Relaxed crystal structures

NiPdPt (Imm2), relaxed in PBE:
{"group": "Imm2", "cell": {"a": 2.737, "b": 3.753, "c": 8.256}, "sites": [["Pd", "2a", 0, 0, 0], ["Ni", "2a", 0, 0, 0.3351], ["Pt", "2a", 0, 0, 0.6767]]}

NiPdPt (P63mc), relaxed in PBE:
{"group": "P6_3mc", "cell": {"a": 2.742, "c": 13.132}, "sites": [["Ni", "2b", "1/3", "2/3", 0], ["Pt", "2b", "1/3", "2/3", 0.3414], ["Pd", "2b", "1/3", "2/3", 0.6593]]}

NiPdPt (Pmmm), relaxed in PBE:
{"group": "Pmmm", "cell": {"a": 2.737, "b": 3.75, "c": 8.253}, "sites": [["Pt", "1a", 0, 0, 0], ["Ni", "2t", 0.5, 0.5, 0.1585], ["Pd", "2q", 0, 0, 0.3234], ["Pt", "1h", 0.5, 0.5, 0.5]]}
